Relaxed structures: Fm-3m Ag(111) on I41/a CaWO4(101)

14 cells of Ag(111) on 3 of CaWO4(101), with [11-2] along [1-3-1]; the film is strained by +0.2% and −4.0% in the plane and +1.7% along its normal. The learned potential PET-MAD placed the film on the substrate, for up to three pairs of terminations. DFT then relaxed up to 6 Å on each side of the interface, with the rest of the substrate held and the rest of the film rigid, and the same atoms of each slab alone.

The interface (Ag70Ca24O96W24), relaxed in r2SCAN+rVV10:
214
Lattice="7.8325 6.2051 0 -7.8325 6.2051 0 0 0 43.2" pbc="T T F"
O -3.692 5.567 6.598
O 1.53 5.567 6.598
O 6.751 5.567 6.598
O -1.957 3.325 7.027
O 3.264 3.325 7.027
Ca -5.159 7.339 7.018
Ca 0.062 7.339 7.018
Ca 5.284 7.339 7.018
O 0.653 9.53 7.027
O 0.736 2.44 7.517
O -1.875 8.645 7.517
O 3.347 8.645 7.517
W -2.649 4.766 7.786
W 2.572 4.766 7.786
W -0.039 10.971 7.786
O -6.483 5.862 8.125
O -1.261 5.862 8.125
O 3.961 5.862 8.125
O -3.842 7.161 8.849
O 1.379 7.161 8.849
O 6.601 7.16 8.849
W 0.024 2.209 9.115
W -2.587 8.414 9.115
W 2.635 8.414 9.115
O -3.504 4.371 9.335
O 1.718 4.371 9.335
O -0.893 10.576 9.335
O -0.842 3.603 9.837
O 4.38 3.603 9.837
O 1.769 9.808 9.837
O 1.319 1.637 10.212
O -1.292 7.842 10.212
O 3.93 7.842 10.212
Ca -5.224 5.795 10.278
Ca -0.003 5.795 10.278
Ca 5.219 5.795 10.278
Ca -2.612 3.281 11.438
Ca 2.609 3.281 11.438
Ca -0.001 9.486 11.438
O -1.256 1.261 11.514
O -3.866 7.466 11.514
O 1.355 7.466 11.514
O -1.793 5.5 11.918
O 3.429 5.5 11.918
O 0.818 11.706 11.918
O -4.404 4.721 12.28
O 0.818 4.721 12.28
O -1.793 10.927 12.28
W 0 0.712 12.649
W -2.611 6.918 12.649
W 2.611 6.918 12.649
O 1.26 1.944 12.98
O -1.351 8.149 12.98
O 3.87 8.149 12.98
O -1.26 3.133 13.503
O -3.871 9.338 13.503
O 1.351 9.338 13.503
W -5.222 4.364 13.834
W 0 4.364 13.834
W 5.222 4.364 13.834
O -3.429 6.56 14.204
O 1.793 6.56 14.204
O 7.014 6.56 14.204
O -6.04 5.781 14.565
O -0.818 5.781 14.565
O 4.404 5.781 14.565
O -3.962 3.821 14.987
O 1.26 3.821 14.987
Ca -5.222 8.016 15.018
Ca 0 8.016 15.018
Ca 5.222 8.016 15.018
O -1.351 10.027 14.987
O -1.26 3.452 16.233
O 3.962 3.452 16.233
Ca -2.611 5.463 16.202
Ca 2.611 5.463 16.202
O 1.351 9.658 16.233
Ca 0 11.668 16.202
O 0.818 1.492 16.655
O -1.793 7.698 16.655
O 3.429 7.697 16.655
O -4.404 6.919 17.017
O 0.818 6.919 17.017
O 6.04 6.918 17.017
W 0 2.909 17.386
W -2.611 9.115 17.386
W 2.611 9.115 17.386
O -3.962 4.141 17.717
O 1.26 4.141 17.717
O -1.351 10.346 17.717
O -6.481 5.33 18.24
O -1.26 5.33 18.24
O 3.962 5.33 18.24
W -5.222 6.561 18.571
W 0 6.561 18.571
W 5.222 6.561 18.571
O -0.818 2.552 18.941
O -3.429 8.758 18.941
O 1.793 8.758 18.941
O 1.793 1.773 19.302
O -0.818 7.979 19.302
O 4.403 7.978 19.302
O -3.971 6.011 19.719
O 1.255 6.014 19.714
O 6.475 6.011 19.716
Ca -2.603 4.001 19.772
Ca 2.616 4.001 19.771
Ca 0.006 10.204 19.773
Ca 0.007 1.475 20.932
Ca -2.603 7.678 20.931
Ca 2.619 7.681 20.932
O -6.515 5.649 20.987
O -1.288 5.648 20.989
O 3.93 5.653 20.986
O -4.364 3.682 21.397
O 0.848 3.678 21.385
O -1.758 9.879 21.384
O -1.736 2.901 21.819
O 3.49 2.898 21.808
O 0.881 9.096 21.824
W -5.225 5.09 22.101
W -0.004 5.082 22.107
W 5.222 5.083 22.095
O 1.233 6.35 22.398
O 6.468 6.34 22.392
O -3.985 6.353 22.403
O 1.291 1.398 23.067
O -1.328 7.597 23.063
O 3.901 7.613 23.068
W -2.578 2.547 23.373
W 2.64 2.549 23.36
W 0.033 8.727 23.372
O -5.978 4.793 23.668
O -0.77 4.792 23.672
O 4.469 4.797 23.664
O -3.303 3.968 24.145
O 1.902 3.986 24.08
O -0.693 10.155 24.123
Ca 2.595 6.16 24.247
Ca -0.022 12.351 24.247
Ca -2.646 6.163 24.257
O -1.488 1.802 24.569
O -4.107 8.048 24.587
O 1.106 7.994 24.595
Ag -1.542 1.793 27.004
Ag -3.219 4.031 27.01
Ag -0.42 4.473 26.983
Ag 5.157 5.349 27.015
Ag 0.69 7.125 27.006
Ag -3.774 8.88 26.953
Ag -0.984 9.356 27.02
Ag 1.824 9.788 26.991
Ag 1.247 2.234 27.073
Ag 2.376 4.892 27.131
Ag -4.912 6.231 27.058
Ag 3.495 7.554 27.116
Ag -2.082 6.68 27.199
Ag 0.148 11.988 27.223
Ag -0.302 2.855 29.409
Ag 2.505 3.287 29.445
Ag -4.781 4.616 29.422
Ag 0.805 5.516 29.431
Ag 1.942 8.177 29.427
Ag 4.751 8.626 29.428
Ag -2.547 9.934 29.395
Ag -1.983 5.048 29.466
Ag 3.621 5.952 29.476
Ag 6.399 6.405 29.456
Ag -6.436 6.854 29.491
Ag -3.657 7.296 29.452
Ag -0.835 7.747 29.461
Ag 0.257 10.364 29.473
Ag -0.17 1.233 31.829
Ag -1.848 3.45 31.829
Ag 0.949 3.893 31.829
Ag 3.747 4.336 31.829
Ag -6.324 5.222 31.829
Ag -3.526 5.666 31.829
Ag -0.729 6.109 31.829
Ag 2.068 6.552 31.829
Ag 4.866 6.995 31.829
Ag -5.205 7.882 31.829
Ag -2.407 8.325 31.829
Ag 0.39 8.768 31.829
Ag 3.187 9.211 31.829
Ag -1.288 10.984 31.829
Ag -1.706 1.824 34.21
Ag 1.092 2.267 34.21
Ag -3.384 4.04 34.21
Ag -0.587 4.484 34.21
Ag 2.211 4.927 34.21
Ag 5.008 5.37 34.21
Ag -5.063 6.256 34.21
Ag -2.265 6.7 34.21
Ag 0.532 7.143 34.21
Ag 3.329 7.586 34.21
Ag -3.944 8.916 34.21
Ag -1.146 9.359 34.21
Ag 1.651 9.802 34.21
Ag -0.027 12.018 34.21
Ag -0.435 2.853 36.618
Ag 2.363 3.296 36.618
Ag -4.91 4.626 36.618
Ag -2.113 5.069 36.618
Ag 0.684 5.512 36.618
Ag 3.482 5.955 36.618
Ag 6.279 6.398 36.618
Ag -6.589 6.842 36.618
Ag -3.792 7.285 36.618
Ag -0.994 7.728 36.618
Ag 1.803 8.171 36.618
Ag 4.6 8.614 36.618
Ag -2.673 9.944 36.618
Ag 0.125 10.387 36.618

The strained slab of Fm-3m Ag(111) alone (Ag70), relaxed in r2SCAN+rVV10:
70
Lattice="7.8325 6.2051 0 -7.8325 6.2051 0 0 0 23.04" pbc="T T F"
Ag -1.559 1.805 6.732
Ag 1.24 2.25 6.731
Ag -3.236 4.022 6.732
Ag -0.44 4.464 6.732
Ag 2.357 4.908 6.733
Ag 5.155 5.351 6.734
Ag -4.916 6.238 6.732
Ag -2.119 6.681 6.732
Ag 0.68 7.125 6.731
Ag 3.476 7.567 6.732
Ag -3.797 8.897 6.733
Ag -0.998 9.34 6.733
Ag 1.799 9.784 6.732
Ag 0.12 11.999 6.732
Ag -0.292 2.834 9.138
Ag 2.505 3.279 9.138
Ag -4.768 4.61 9.137
Ag -1.971 5.05 9.137
Ag 0.825 5.494 9.138
Ag 3.624 5.939 9.138
Ag 6.42 6.38 9.137
Ag -6.448 6.824 9.137
Ag -3.65 7.269 9.137
Ag -0.852 7.71 9.137
Ag 1.946 8.154 9.138
Ag 4.744 8.598 9.137
Ag -2.53 9.927 9.138
Ag 0.267 10.37 9.137
Ag -0.156 1.206 11.521
Ag -1.835 3.423 11.521
Ag 0.963 3.866 11.521
Ag 3.76 4.309 11.521
Ag -6.31 5.195 11.521
Ag -3.513 5.639 11.521
Ag -0.716 6.082 11.521
Ag 2.082 6.525 11.521
Ag 4.879 6.968 11.521
Ag -5.191 7.855 11.521
Ag -2.394 8.298 11.521
Ag 0.403 8.741 11.521
Ag 3.201 9.184 11.521
Ag -1.275 10.957 11.521
Ag -1.692 1.797 13.901
Ag 1.105 2.24 13.901
Ag -3.371 4.013 13.901
Ag -0.573 4.457 13.901
Ag 2.224 4.9 13.901
Ag 5.021 5.343 13.901
Ag -5.049 6.229 13.901
Ag -2.252 6.673 13.901
Ag 0.546 7.116 13.901
Ag 3.343 7.559 13.901
Ag -3.93 8.889 13.901
Ag -1.133 9.332 13.901
Ag 1.664 9.775 13.901
Ag -0.014 11.991 13.901
Ag -0.421 2.826 16.309
Ag 2.376 3.269 16.309
Ag -4.897 4.599 16.309
Ag -2.1 5.042 16.309
Ag 0.698 5.485 16.309
Ag 3.495 5.928 16.309
Ag 6.292 6.371 16.309
Ag -6.575 6.815 16.309
Ag -3.778 7.258 16.309
Ag -0.981 7.701 16.309
Ag 1.817 8.144 16.309
Ag 4.614 8.588 16.309
Ag -2.659 9.917 16.309
Ag 0.138 10.36 16.309
